Relaxed structures from a DFT study of SiBr2Cl adsorbed on Mo/Si-terminated tetragonal MoSi2(110)

They can include metastable forms and reference structures, such as a clean host or a free molecule. Learned potentials proposed many of the starting structures, and made any amorphous part.

A slab (Br2ClMo28Si57), relaxed in rev-vdW-DF2 with the first 42 atoms held:
88
Lattice="12.0174 0 0 -6.0044 10.4182 0 0 0 25" pbc="T T F"
Si 10.746 0.245 6
Mo 8.155 0.744 6
Si 5.564 1.243 6
Si 3.021 1.733 6
Mo 0.43 2.232 6
Si 9.857 2.732 6
Si 7.314 3.222 6
Mo 4.723 3.721 6
Si 2.132 4.22 6
Si -0.411 4.71 6
Mo -3.002 5.209 6
Si 6.424 5.708 6
Si 3.881 6.198 6
Mo 1.29 6.697 6
Si -1.301 7.197 6
Si -3.844 7.686 6
Mo 5.583 8.186 6
Si 2.992 8.685 6
Si 0.449 9.175 6
Mo -2.142 9.674 6
Si -4.733 10.173 6
Mo 0 0 8.274
Si 9.426 0.499 8.274
Si 6.884 0.989 8.274
Mo 4.293 1.488 8.274
Si 1.702 1.988 8.274
Si -0.841 2.477 8.274
Mo 8.585 2.977 8.274
Si 5.994 3.476 8.274
Si 3.451 3.966 8.274
Mo 0.86 4.465 8.274
Si -1.731 4.964 8.274
Si 7.744 5.454 8.274
Mo 5.153 5.953 8.274
Si 2.562 6.452 8.274
Si 0.019 6.942 8.274
Mo -2.572 7.441 8.274
Si 6.854 7.941 8.274
Si 4.312 8.431 8.274
Mo 1.721 8.93 8.274
Si -0.871 9.429 8.274
Si -3.413 9.919 8.274
Mo 8.155 0.744 10.522
Mo 0.418 2.228 10.512
Mo 4.719 3.691 10.549
Mo -3.001 5.222 10.532
Mo 1.295 6.699 10.512
Mo 5.584 8.198 10.538
Si 0.47 9.171 10.54
Mo -2.134 9.67 10.501
Si -4.764 10.183 10.524
Si 10.731 0.252 10.582
Si 5.574 1.235 10.567
Si 3.014 1.727 10.557
Si 9.853 2.735 10.571
Si 7.311 3.221 10.584
Si 2.134 4.221 10.571
Si -0.413 4.714 10.565
Si 6.421 5.696 10.577
Si 3.885 6.191 10.574
Si -1.293 7.192 10.577
Si -3.847 7.673 10.573
Si 3.003 8.681 10.574
Si -3.471 9.872 12.621
Mo 8.586 2.975 12.724
Mo 0.857 4.47 12.716
Mo 5.148 5.935 12.729
Mo 1.735 8.938 12.713
Si -0.797 9.433 12.73
Mo 0.051 0.018 12.775
Si 9.406 0.503 12.84
Mo 4.218 1.38 12.796
Si 1.69 2.052 12.775
Si -0.824 2.498 12.829
Si -1.756 4.949 12.844
Si 7.784 5.44 12.849
Si 2.545 6.465 12.831
Si 0.067 6.943 12.817
Mo -2.549 7.488 12.775
Si 6.806 7.892 12.834
Si 6.915 0.986 12.867
Si 5.941 3.446 12.891
Si 3.476 3.955 12.872
Si 4.362 8.427 12.871
Si 3.525 0.465 14.991
Br 0.97 0.23 15.355
Br -2.311 8.356 15.359
Cl 3.986 1.005 16.951

A slab (Br2ClMo28Si57), relaxed in rev-vdW-DF2 with the first 42 atoms held:
88
Lattice="12.0174 0 0 -6.0044 10.4182 0 0 0 25" pbc="T T F"
Si 10.746 0.245 6
Mo 8.155 0.744 6
Si 5.564 1.243 6
Si 3.021 1.733 6
Mo 0.43 2.232 6
Si 9.857 2.732 6
Si 7.314 3.222 6
Mo 4.723 3.721 6
Si 2.132 4.22 6
Si -0.411 4.71 6
Mo -3.002 5.209 6
Si 6.424 5.708 6
Si 3.881 6.198 6
Mo 1.29 6.697 6
Si -1.301 7.197 6
Si -3.844 7.686 6
Mo 5.583 8.186 6
Si 2.992 8.685 6
Si 0.449 9.175 6
Mo -2.142 9.674 6
Si -4.733 10.173 6
Mo 0 0 8.274
Si 9.426 0.499 8.274
Si 6.884 0.989 8.274
Mo 4.293 1.488 8.274
Si 1.702 1.988 8.274
Si -0.841 2.477 8.274
Mo 8.585 2.977 8.274
Si 5.994 3.476 8.274
Si 3.451 3.966 8.274
Mo 0.86 4.465 8.274
Si -1.731 4.964 8.274
Si 7.744 5.454 8.274
Mo 5.153 5.953 8.274
Si 2.562 6.452 8.274
Si 0.019 6.942 8.274
Mo -2.572 7.441 8.274
Si 6.854 7.941 8.274
Si 4.312 8.431 8.274
Mo 1.721 8.93 8.274
Si -0.871 9.429 8.274
Si -3.413 9.919 8.274
Mo 8.155 0.734 10.53
Mo 0.434 2.249 10.531
Mo 4.733 3.723 10.523
Mo 9.011 5.212 10.531
Si 3.892 6.196 10.534
Mo 1.27 6.7 10.497
Mo 5.588 8.178 10.525
Mo -2.138 9.67 10.515
Si 10.752 0.255 10.565
Si 5.573 1.24 10.571
Si 3.025 1.724 10.567
Si 9.856 2.736 10.574
Si 7.312 3.221 10.582
Si 2.129 4.217 10.564
Si -0.42 4.711 10.575
Si 6.435 5.706 10.573
Si -1.31 7.197 10.564
Si -3.848 7.688 10.581
Si 2.991 8.691 10.564
Si 0.442 9.178 10.574
Si -4.729 10.171 10.565
Si 2.538 6.459 12.635
Mo 0.011 0.011 12.715
Mo 4.303 1.469 12.717
Mo 8.588 2.984 12.728
Mo -2.576 7.436 12.726
Si 9.42 0.54 12.824
Si 1.691 1.962 12.82
Si -0.81 2.48 12.842
Si 3.486 3.894 12.787
Mo 0.917 4.487 12.779
Si -1.746 4.969 12.847
Mo 5.044 5.972 12.787
Si 0.008 6.946 12.805
Si 4.366 8.485 12.792
Mo 1.764 8.893 12.775
Si -0.884 9.408 12.837
Si -3.384 9.905 12.827
Si 6.923 0.994 12.851
Si 5.964 3.479 12.88
Si 7.744 5.457 12.863
Si 6.815 7.947 12.876
Si 3.954 6.192 15.018
Br 1.837 4.761 15.364
Br 2.527 8.302 15.37
Cl 4.665 6.048 16.969

A slab (Br2ClMo28Si57), relaxed in rev-vdW-DF2 with the first 42 atoms held:
88
Lattice="12.0174 0 0 -6.0044 10.4182 0 0 0 25" pbc="T T F"
Si 10.746 0.245 6
Mo 8.155 0.744 6
Si 5.564 1.243 6
Si 3.021 1.733 6
Mo 0.43 2.232 6
Si 9.857 2.732 6
Si 7.314 3.222 6
Mo 4.723 3.721 6
Si 2.132 4.22 6
Si -0.411 4.71 6
Mo -3.002 5.209 6
Si 6.424 5.708 6
Si 3.881 6.198 6
Mo 1.29 6.697 6
Si -1.301 7.197 6
Si -3.844 7.686 6
Mo 5.583 8.186 6
Si 2.992 8.685 6
Si 0.449 9.175 6
Mo -2.142 9.674 6
Si -4.733 10.173 6
Mo 0 0 8.274
Si 9.426 0.499 8.274
Si 6.884 0.989 8.274
Mo 4.293 1.488 8.274
Si 1.702 1.988 8.274
Si -0.841 2.477 8.274
Mo 8.585 2.977 8.274
Si 5.994 3.476 8.274
Si 3.451 3.966 8.274
Mo 0.86 4.465 8.274
Si -1.731 4.964 8.274
Si 7.744 5.454 8.274
Mo 5.153 5.953 8.274
Si 2.562 6.452 8.274
Si 0.019 6.942 8.274
Mo -2.572 7.441 8.274
Si 6.854 7.941 8.274
Si 4.312 8.431 8.274
Mo 1.721 8.93 8.274
Si -0.871 9.429 8.274
Si -3.413 9.919 8.274
Mo 8.153 0.728 10.532
Mo 0.434 2.262 10.55
Mo 4.734 3.724 10.514
Mo -3.002 5.207 10.521
Si 3.916 6.186 10.519
Mo 1.282 6.7 10.499
Si -1.325 7.199 10.535
Mo 5.582 8.172 10.539
Mo -2.146 9.671 10.514
Si 10.749 0.256 10.577
Si 5.566 1.238 10.566
Si 3.019 1.731 10.573
Si 9.859 2.73 10.584
Si 7.316 3.216 10.572
Si 2.138 4.225 10.559
Si -0.421 4.717 10.569
Si 6.441 5.7 10.582
Si -3.856 7.69 10.573
Si 2.994 8.697 10.574
Si 0.443 9.178 10.579
Si -4.737 10.18 10.575
Si 2.63 6.488 12.604
Mo 0.004 0.02 12.729
Mo 4.296 1.481 12.718
Mo 8.583 2.974 12.725
Si -0.068 6.936 12.715
Mo -2.59 7.431 12.712
Si 9.386 0.507 12.848
Si 6.908 0.997 12.845
Si 5.976 3.455 12.833
Si 3.464 3.901 12.78
Mo 0.931 4.583 12.8
Si 7.766 5.447 12.841
Mo 5.103 5.934 12.774
Si 4.36 8.478 12.834
Mo 1.699 8.871 12.779
Si -0.916 9.426 12.823
Si -3.397 9.905 12.834
Si 1.676 2.002 12.874
Si -0.79 2.507 12.889
Si -1.766 4.964 12.87
Si 6.801 7.945 12.873
Si 1.6 5.6 14.976
Cl 1.469 7.926 15.233
Br 4.158 5.782 15.358
Br 1.037 5.077 17.099

A slab (Br2ClMo28Si57), relaxed in rev-vdW-DF2 with the first 42 atoms held:
88
Lattice="12.0174 0 0 -6.0044 10.4182 0 0 0 25" pbc="T T F"
Si 10.746 0.245 6
Mo 8.155 0.744 6
Si 5.564 1.243 6
Si 3.021 1.733 6
Mo 0.43 2.232 6
Si 9.857 2.732 6
Si 7.314 3.222 6
Mo 4.723 3.721 6
Si 2.132 4.22 6
Si -0.411 4.71 6
Mo -3.002 5.209 6
Si 6.424 5.708 6
Si 3.881 6.198 6
Mo 1.29 6.697 6
Si -1.301 7.197 6
Si -3.844 7.686 6
Mo 5.583 8.186 6
Si 2.992 8.685 6
Si 0.449 9.175 6
Mo -2.142 9.674 6
Si -4.733 10.173 6
Mo 0 0 8.274
Si 9.426 0.499 8.274
Si 6.884 0.989 8.274
Mo 4.293 1.488 8.274
Si 1.702 1.988 8.274
Si -0.841 2.477 8.274
Mo 8.585 2.977 8.274
Si 5.994 3.476 8.274
Si 3.451 3.966 8.274
Mo 0.86 4.465 8.274
Si -1.731 4.964 8.274
Si 7.744 5.454 8.274
Mo 5.153 5.953 8.274
Si 2.562 6.452 8.274
Si 0.019 6.942 8.274
Mo -2.572 7.441 8.274
Si 6.854 7.941 8.274
Si 4.312 8.431 8.274
Mo 1.721 8.93 8.274
Si -0.871 9.429 8.274
Si -3.413 9.919 8.274
Mo 8.149 0.743 10.514
Si 3.041 1.727 10.536
Mo 0.431 2.233 10.51
Si 9.836 2.733 10.536
Mo 4.723 3.72 10.523
Mo 9.013 5.208 10.518
Mo 1.289 6.679 10.533
Mo 5.586 8.207 10.545
Mo -2.136 9.669 10.511
Si 10.732 0.251 10.562
Si 5.571 1.239 10.569
Si 7.304 3.224 10.569
Si 2.136 4.22 10.582
Si -0.414 4.709 10.581
Si 6.422 5.717 10.576
Si 3.884 6.203 10.577
Si -1.299 7.192 10.571
Si -3.845 7.687 10.582
Si 2.993 8.681 10.581
Si 0.451 9.166 10.569
Si -4.718 10.174 10.562
Mo 4.294 1.474 12.713
Si 1.761 1.964 12.71
Si -0.909 2.475 12.716
Mo 8.575 2.966 12.712
Mo 5.156 5.968 12.732
Mo -2.567 7.437 12.728
Mo 1.716 8.918 12.725
Mo 0.017 0.084 12.758
Si 9.385 0.493 12.844
Si 6.912 0.979 12.831
Si 5.957 3.482 12.845
Si 3.498 3.97 12.835
Mo 0.847 4.404 12.781
Si -1.775 4.967 12.824
Si 7.766 5.449 12.835
Si 2.527 6.451 12.842
Si 0.046 6.929 12.842
Si -0.884 9.423 12.823
Si -3.373 9.9 12.836
Si 6.823 7.974 12.88
Si 4.357 8.449 12.881
Si 0.217 0.867 15.095
Br 0.633 3.495 15.339
Br 2.034 0.313 16.362
Cl 10.642 0.857 16.455

A slab (Br2ClMo28Si57), relaxed in rev-vdW-DF2 with the first 42 atoms held:
88
Lattice="12.0174 0 0 -6.0044 10.4182 0 0 0 25" pbc="T T F"
Si 10.746 0.245 6
Mo 8.155 0.744 6
Si 5.564 1.243 6
Si 3.021 1.733 6
Mo 0.43 2.232 6
Si 9.857 2.732 6
Si 7.314 3.222 6
Mo 4.723 3.721 6
Si 2.132 4.22 6
Si -0.411 4.71 6
Mo -3.002 5.209 6
Si 6.424 5.708 6
Si 3.881 6.198 6
Mo 1.29 6.697 6
Si -1.301 7.197 6
Si -3.844 7.686 6
Mo 5.583 8.186 6
Si 2.992 8.685 6
Si 0.449 9.175 6
Mo -2.142 9.674 6
Si -4.733 10.173 6
Mo 0 0 8.274
Si 9.426 0.499 8.274
Si 6.884 0.989 8.274
Mo 4.293 1.488 8.274
Si 1.702 1.988 8.274
Si -0.841 2.477 8.274
Mo 8.585 2.977 8.274
Si 5.994 3.476 8.274
Si 3.451 3.966 8.274
Mo 0.86 4.465 8.274
Si -1.731 4.964 8.274
Si 7.744 5.454 8.274
Mo 5.153 5.953 8.274
Si 2.562 6.452 8.274
Si 0.019 6.942 8.274
Mo -2.572 7.441 8.274
Si 6.854 7.941 8.274
Si 4.312 8.431 8.274
Mo 1.721 8.93 8.274
Si -0.871 9.429 8.274
Si -3.413 9.919 8.274
Mo 8.16 0.767 10.547
Mo 0.428 2.232 10.52
Mo 4.713 3.726 10.513
Si -0.393 4.706 10.543
Mo -2.992 5.208 10.5
Si 6.387 5.708 10.521
Mo 1.292 6.696 10.521
Mo 5.576 8.174 10.536
Mo -2.145 9.653 10.528
Si 10.742 0.245 10.585
Si 5.565 1.235 10.567
Si 3.019 1.724 10.562
Si 9.867 2.734 10.568
Si 7.309 3.226 10.561
Si 2.139 4.214 10.57
Si 3.865 6.2 10.586
Si -1.291 7.197 10.578
Si -3.842 7.697 10.571
Si 2.993 8.692 10.584
Si 0.454 9.175 10.574
Si -4.734 10.176 10.574
Si 7.708 5.525 12.605
Mo -0.002 0.01 12.728
Mo 4.289 1.474 12.709
Mo 0.869 4.451 12.712
Si -1.669 4.935 12.739
Mo 1.726 8.935 12.731
Si 1.692 1.988 12.827
Mo 8.543 3.108 12.801
Si 5.955 3.405 12.777
Si 3.485 3.937 12.841
Mo 5.198 5.915 12.774
Si 2.534 6.449 12.849
Si 0.071 6.938 12.835
Mo -2.571 7.391 12.775
Si 6.821 7.994 12.828
Si -0.891 9.433 12.828
Si -3.386 9.908 12.841
Si 9.391 0.538 12.893
Si 6.913 0.977 12.87
Si -0.818 2.479 12.859
Si 4.345 8.417 12.874
Si 8.127 4.249 14.986
Cl 6.059 5.336 15.253
Br -2.739 6.508 15.36
Br 8.317 3.494 17.105
